Relaxed surfaces of InAuZn2O4 (R-3m)

Miller indices refer to the conventional cell with roughly a = 3.3 Å, c = 33.9 Å. A slab's termination, or an adsorbate's site, needn't be the most stable one. Unless it was free, the lattice is the bulk crystal's, which may come from another functional.

A (10-14) slab (4 Au, 4 In, 16 O and 8 Zn atoms), relaxed in r2SCAN:
32
Lattice="3.2744 0 0 0 11.9887 0 0 0 23.7176" pbc="T T F"
O 0 6.085 7.248
O 1.637 8.863 7.245
Zn 1.637 6.93 7.665
Au 0 4.205 7.899
In 0 9.948 7.857
Zn 1.637 1.327 8.182
O 1.637 11.435 8.272
O 0 2.204 8.533
O 1.637 7.057 9.791
O 0 9.735 10.009
Au 1.637 5.122 10.504
Zn 0 7.781 10.509
In 1.637 11.038 10.524
Zn 0 2.36 10.566
O 0 0.423 11.021
O 1.637 3.154 11.216
O 0 7.94 12.501
O 1.637 10.672 12.697
In 0 0.056 13.194
Zn 1.637 3.313 13.209
Au 0 5.973 13.214
Zn 1.637 8.734 13.151
O 1.637 1.359 13.708
O 0 4.037 13.927
O 1.637 8.89 15.184
O 0 11.648 15.446
Zn 0 9.767 15.536
Au 1.637 6.89 15.819
In 1.637 1.146 15.861
Zn 0 4.164 16.052
O 0 2.231 16.472
O 1.637 5.01 16.47

A (10-17) slab (10 Au, 10 In, 40 O and 20 Zn atoms), relaxed in r2SCAN:
80
Lattice="6.5489 0 0 -1.6372 13.1611 0 0 0 26.5965" pbc="T T F"
Au 1.632 1.922 8.075
O 1.633 7.474 8.101
O 4.913 7.496 8.059
Zn 1.686 12.027 8.082
Zn 4.865 12.029 8.084
O 0.002 12.856 8.125
O 3.274 12.965 8.227
In 0.001 8.687 8.469
In 3.271 8.678 8.471
O 1.637 10.187 8.574
O 4.91 10.192 8.583
O -0.013 4.81 8.712
O 3.283 4.814 8.718
Zn 4.911 5.755 8.93
Zn 1.633 5.719 8.967
Au -0.082 3.108 9.736
Au 3.352 3.11 9.739
Zn 4.91 0.325 10.119
Zn 1.637 0.327 10.205
O -0.001 8.889 10.62
O 3.274 8.88 10.617
O -0.025 1.254 10.718
O 3.298 1.255 10.72
In 1.64 10.28 10.848
In 4.908 10.281 10.847
O 1.633 6.218 11.014
O 4.912 6.225 10.99
O 0 11.727 11.076
O 3.273 11.716 11.083
Zn -0.004 7.115 11.547
Zn 3.274 7.11 11.546
Au 4.914 4.45 12.039
Au 1.628 4.464 12.089
Zn -0.004 1.721 12.634
Zn 3.276 1.725 12.636
O 1.636 10.324 13.027
O 4.912 10.326 13.027
O 1.634 2.672 13.136
O 4.912 2.682 13.131
In 0.001 11.73 13.307
In 3.274 11.741 13.289
O -0.001 7.628 13.466
O 3.278 7.638 13.461
O 1.638 13.146 13.57
O 4.911 13.145 13.57
Zn 1.635 8.585 13.961
Zn 4.916 8.589 13.962
Au 3.283 5.846 14.508
Au -0.002 5.86 14.557
Zn 4.915 3.194 15.049
Zn 1.638 3.2 15.05
O 3.274 11.744 15.52
O 0.002 11.755 15.514
O 0 4.085 15.606
O 3.279 4.092 15.582
In 0.004 0.028 15.749
In 3.272 0.03 15.749
O 1.614 9.055 15.876
O 4.937 9.056 15.878
O 1.638 1.43 15.979
O 4.913 1.42 15.977
Zn 3.275 9.983 16.392
Zn 0.002 9.985 16.478
Au 1.56 7.199 16.857
Au 4.994 7.201 16.86
Zn 3.278 4.591 17.63
Zn 0.001 4.555 17.666
O 1.629 5.496 17.879
O 4.925 5.5 17.884
O 0.002 0.118 18.014
O 3.274 0.122 18.022
In 1.64 1.632 18.125
In 4.911 1.622 18.127
O 0 10.505 18.37
O -0.001 2.814 18.537
O 3.278 2.836 18.495
Au 3.28 8.388 18.522
O 3.273 10.615 18.472
Zn 1.589 11.443 18.515
Zn 4.958 11.442 18.512

A (11-20) slab (7 Au, 7 In, 28 O and 14 Zn atoms), relaxed in r2SCAN:
56
Lattice="5.6715 0 0 1.8905 11.3768 0 0 0 24.1633" pbc="T T F"
O 1.712 1.06 7.12
O 5.85 10.317 7.12
O 3.736 3.654 7.186
Au 3.781 5.688 7.242
O 3.826 7.723 7.186
In 0 0 7.304
Zn 2.06 2.903 7.404
Zn 5.502 8.474 7.404
In 2.836 0 8.717
O 4.681 1.13 8.819
Zn 4.708 3.134 8.768
O 0.935 3.618 8.814
Au 0.945 5.688 8.819
O 6.627 7.759 8.814
Zn 2.854 8.242 8.768
O 2.881 10.247 8.819
O 1.888 1.082 10.413
O 5.674 10.295 10.413
In 0 0 10.455
Zn 1.891 3.054 10.463
O 3.773 3.616 10.456
Au 3.781 5.688 10.476
O 3.789 7.761 10.456
Zn 5.671 8.323 10.463
In 2.836 0 12.082
O 4.722 1.087 12.082
Zn 4.717 3.06 12.082
O 0.935 3.614 12.082
Au 0.945 5.688 12.082
O 6.627 7.763 12.082
Zn 2.845 8.317 12.082
O 2.84 10.29 12.082
In 0 0 13.708
Zn 1.891 3.054 13.7
O 3.773 3.616 13.707
Au 3.781 5.688 13.688
O 3.789 7.761 13.707
Zn 5.671 8.323 13.7
O 1.888 1.082 13.751
O 5.674 10.295 13.751
O 4.681 1.13 15.344
O 0.935 3.618 15.349
Au 0.945 5.688 15.344
O 6.627 7.759 15.349
O 2.881 10.247 15.344
In 2.836 0 15.446
Zn 4.708 3.134 15.396
Zn 2.854 8.242 15.396
Zn 2.06 2.903 16.759
Zn 5.502 8.474 16.759
In 0 0 16.859
Au 3.781 5.688 16.922
O 1.712 1.06 17.044
O 3.736 3.654 16.977
O 3.826 7.723 16.977
O 5.85 10.317 17.044

A (1 0 -1 10) slab (5 Au, 5 In, 20 O and 10 Zn atoms), relaxed in r2SCAN with the first 16 atoms held:
40
Lattice="3.2744 0 0 0 14.7913 0 0 0 24.4146" pbc="T T F"
O 0 7.174 10.239
Zn 0 1.145 10.332
Zn 1.637 8.209 10.608
O 1.637 2.18 10.701
O 0 11.534 11.532
Au 0 5.583 11.561
In 1.637 12.979 11.561
O 0 14.424 11.589
O 1.637 8.986 12.42
Zn 1.637 2.958 12.513
Zn 0 10.021 12.789
O 0 3.993 12.882
In 0 0 13.742
Au 1.637 7.396 13.742
O 1.637 13.346 13.713
O 1.637 1.445 13.77
O 0 8.019 7.103
In 1.637 9.354 7.241
O 0 10.763 7.245
Au 0 2.55 7.898
Zn 0 6.514 8.25
O 1.637 5.494 8.269
O 0 0.336 8.403
Zn 1.637 14.188 8.408
In 0 11.127 9.33
O 1.637 9.74 9.435
O 1.637 12.62 9.419
Au 1.637 3.967 9.518
O 0 10.796 14.61
Zn 0 4.733 14.759
O 1.637 5.774 15.047
Zn 1.637 11.794 15.014
In 1.637 1.954 15.859
Au 0 9.201 15.919
O 0 0.48 15.979
O 0 3.239 16.003
Zn 1.637 6.976 16.606
O 1.637 12.65 16.765
Zn 0 13.498 16.777
O 0 7.609 17.214
